Relaxed point defects in Sc2CoAl3 (P63/mmc)

Each is one defect in a periodic cell, named by the atoms that it adds and removes. Nearby atoms may have rearranged, and its site needn't be the most stable one. Unless it was free, the lattice is the bulk crystal's, which may come from another functional.

One Sc vacancy (Al24Co8Sc15, net moment 0.5 μB), relaxed in r2SCAN:
47
Lattice="-5.2678 0 8.2381 -5.2678 0 -8.2381 5.2678 -9.1241 0" pbc="T T T"
Al -1.299 -8.413 -6.193
Al -2.665 -6.05 -6.198
Al -3.944 -3.811 -6.15
Al -5.268 -1.516 -6.145
Sc 0 -6.09 -4.729
Sc -2.617 -1.511 -4.574
Co 0 -9.09 -4.129
Co -2.605 -4.591 -4.141
Sc -2.623 -7.584 -3.66
Sc -5.268 -3.065 -3.633
Al 0 -7.624 -2.072
Al -1.332 -5.323 -2.09
Al 1.332 -5.323 -2.09
Al -2.635 -3.075 -2.081
Al -6.561 -0.744 -2.062
Al -3.975 -0.744 -2.062
Al -1.297 -0.745 -2.068
Al -3.924 -5.318 -2.034
Sc 0 -3.047 -0.484
Sc -2.726 -7.55 -0.445
Sc 2.726 -7.55 -0.445
Sc -5.268 -3.162 -0.446
Co -2.525 -4.497 -0.008
Co 2.525 -4.497 -0.008
Co 0 -0.138 -0.004
Co -5.268 -0.009 -0.01
Sc 0 -6.084 0.453
Sc -7.905 -1.526 0.46
Sc -2.63 -1.526 0.46
Al -3.969 -8.413 2.045
Al -1.3 -8.378 2.033
Al 1.3 -8.378 2.033
Al -2.603 -6.05 2.04
Al -6.633 -3.799 2.039
Al -3.902 -3.799 2.039
Al -5.268 -1.506 2.032
Al -1.324 -3.811 2.088
Sc 0 -6.114 3.674
Sc -2.651 -1.511 3.664
Co -2.663 -4.591 4.097
Co -5.268 0.001 4.104
Sc -2.645 -7.584 4.578
Sc -5.268 -3.076 4.552
Al 0 -7.631 6.22
Al -1.344 -5.318 6.204
Al -2.633 -3.075 6.157
Al -3.971 -0.745 6.17

One Co vacancy (Al24Co7Sc16, net moment 1.4 μB), relaxed in r2SCAN:
47
Lattice="-5.2678 0 8.2381 -5.2678 0 -8.2381 5.2678 -9.1241 0" pbc="T T T"
Al -2.631 -6.063 -6.168
Al -3.934 -3.809 -6.19
Al -5.268 -1.511 -6.166
Al -1.313 -8.363 -6.135
Sc 0 -6.112 -4.607
Sc -2.683 -1.519 -4.623
Co -2.673 -4.562 -4.119
Co -5.268 -0.022 -4.115
Sc -2.683 -7.605 -3.615
Sc -5.268 -3.069 -3.635
Al 0 -7.626 -2.075
Al -1.335 -5.311 -2.082
Al 1.335 -5.311 -2.082
Al -2.631 -3.061 -2.07
Al -1.313 -0.761 -2.103
Al -6.569 -0.748 -2.064
Al -3.967 -0.748 -2.064
Al -3.934 -5.315 -2.048
Sc -2.582 -7.574 -0.467
Sc 2.582 -7.574 -0.467
Sc 0 -3.102 -0.48
Sc -5.268 -3.043 -0.475
Co -2.634 -4.562 0
Co 2.634 -4.562 0
Co -5.268 0 0
Sc 0 -6.081 0.475
Sc -5.268 -6.022 0.48
Sc -7.85 -1.55 0.467
Sc -2.686 -1.55 0.467
Al -1.334 -3.809 2.048
Al -3.955 -8.363 2.103
Al -1.301 -8.376 2.064
Al 1.301 -8.376 2.064
Al -2.636 -6.063 2.07
Al -6.603 -3.813 2.082
Al -3.933 -3.813 2.082
Al -5.268 -1.498 2.075
Sc 0 -6.055 3.635
Sc -2.585 -1.519 3.615
Co 0 -9.102 4.115
Co -2.594 -4.562 4.119
Sc -2.585 -7.605 4.623
Sc -5.268 -3.012 4.607
Al -3.955 -0.761 6.135
Al 0 -7.613 6.166
Al -1.334 -5.315 6.19
Al -2.636 -3.061 6.168

One Al vacancy (Al23Co8Sc16, net moment 0.1 μB), relaxed in r2SCAN:
47
Lattice="-5.2678 0 8.2381 -5.2678 0 -8.2381 5.2678 -9.1241 0" pbc="T T T"
Al -1.303 -8.39 -6.179
Al -2.634 -6.074 -6.179
Al -3.932 -3.818 -6.179
Al -5.269 -1.508 -6.179
Sc -0.075 -6.09 -4.58
Sc -2.634 -1.503 -4.594
Co 0.005 -9.098 -4.12
Co -2.634 -4.591 -4.122
Sc -5.286 -3.049 -3.655
Sc -2.634 -7.616 -3.628
Al 0 -7.619 -2.06
Al 1.337 -5.304 -2.072
Al -2.634 -3.04 -2.116
Al -3.97 -0.74 -2.07
Al -1.298 -0.74 -2.07
Al -3.931 -5.304 -2.047
Al -1.337 -5.304 -2.047
Al -6.566 -0.74 -2.049
Sc 2.634 -7.616 -0.491
Sc -5.25 -3.049 -0.464
Sc -0.018 -3.049 -0.464
Sc -2.634 -7.558 -0.434
Co -5.263 -9.098 0.001
Co -0.005 -9.098 0.001
Co 2.634 -4.591 0.002
Co -2.634 -4.47 -0.024
Sc -5.343 -6.09 0.461
Sc 0.075 -6.09 0.461
Sc -7.902 -1.503 0.475
Sc -2.634 -1.544 0.469
Al -3.967 -8.355 2.06
Al -1.301 -8.355 2.06
Al 1.303 -8.39 2.06
Al -3.917 -3.933 2.06
Al -1.35 -3.933 2.06
Al -6.604 -3.818 2.06
Al -5.266 -1.508 2.06
Sc 0.075 -6.09 3.658
Sc -2.634 -1.544 3.65
Co -0.005 -9.098 4.118
Co -2.634 -4.47 4.143
Sc -2.634 -7.558 4.553
Sc -5.25 -3.049 4.583
Al 0 -7.619 6.179
Al -1.337 -5.304 6.166
Al -2.634 -3.04 6.235
Al -3.97 -0.74 6.189
